Relaxed surfaces of MgLiNi2Ti8N12 (C2/m)

Miller indices refer to the conventional cell with roughly a = 31.0 Å, b = 3.0 Å, c = 5.2 Å, beta = 93.2°. A slab's termination, or an adsorbate's site, needn't be the most stable one. Unless it was free, the lattice is the bulk crystal's, which may come from another functional.

A (100) slab (2 Li, 2 Mg, 24 N, 4 Ni and 16 Ti atoms, net moment 2.5 μB), relaxed in r2SCAN:
48
Lattice="5.225 0 0 0 6.0241 0 0 0 30.1788" pbc="T T F"
Ni 4.443 4.536 8.326
Ni 1.812 6.012 8.326
N 3.559 0.016 9.038
N 0.955 4.499 9.039
N 0.986 1.5 9.114
N 3.6 3.026 9.108
Ti 2.781 1.588 9.997
Ti 0.166 2.933 10.016
Ti 0.045 0.034 10.09
Ti 2.658 4.486 10.077
N 4.453 1.514 11.385
N 1.834 3.007 11.405
N 4.432 4.537 11.429
N 1.809 6.008 11.449
Ti 3.567 3.02 12.626
Ti 3.532 6.007 12.64
Ti 0.995 1.504 12.683
Ti 0.957 4.536 12.702
N 2.712 1.511 13.671
N 0.065 3.01 13.723
N 2.712 4.52 13.68
N 0.068 6.023 13.73
Li 1.817 0 15.089
Mg 4.432 1.507 15.08
Li 1.817 3.012 15.089
Mg 4.426 4.517 15.099
N 3.565 0.001 16.448
N 0.922 1.504 16.499
N 3.568 3.014 16.455
N 0.922 4.513 16.508
Ti 0.101 0.017 17.539
Ti 2.676 1.488 17.477
Ti 2.638 4.52 17.496
Ti 0.066 3.004 17.553
N 1.825 0.017 18.73
N 4.426 1.487 18.75
N 1.799 3.017 18.774
N 4.405 4.51 18.794
Ti 0.975 1.538 20.102
Ti 3.588 5.99 20.088
Ti 3.467 3.091 20.163
Ti 0.852 4.436 20.182
N 2.678 1.525 21.14
N 0.033 2.998 21.071
N 2.647 4.524 21.065
N 0.074 6.008 21.14
Ni 1.821 0.012 21.853
Ni 4.415 1.488 21.853

A (100) slab (1 Li, 1 Mg, 12 N, 2 Ni and 8 Ti atoms, net moment 2.2 μB), relaxed in r2SCAN with the first 9 atoms held:
24
Lattice="3.0121 0 0 0 5.225 0 0 0 28.3813" pbc="T T F"
N 0 0.068 11.93
N 1.506 2.71 11.88
Li 0 1.817 13.292
Mg 1.506 4.429 13.292
N 1.506 0.924 14.704
N 0 3.566 14.653
Ti 1.506 2.65 15.682
Ti 0 0.084 15.753
N 0 1.811 16.957
N 1.506 0.95 7.411
N 0 3.562 7.401
Ti 0 0.074 8.173
Ti 1.506 2.693 8.157
N 0 1.817 9.678
N 1.506 4.439 9.65
Ti 0 3.562 10.795
Ti 1.506 0.991 10.863
N 1.506 4.426 16.992
Ti 1.506 0.945 18.346
Ti 0 3.565 18.316
N 0 0.058 19.239
N 1.506 2.698 19.237
Ni 0 0.506 21.033
Ni 1.506 2.278 21.019
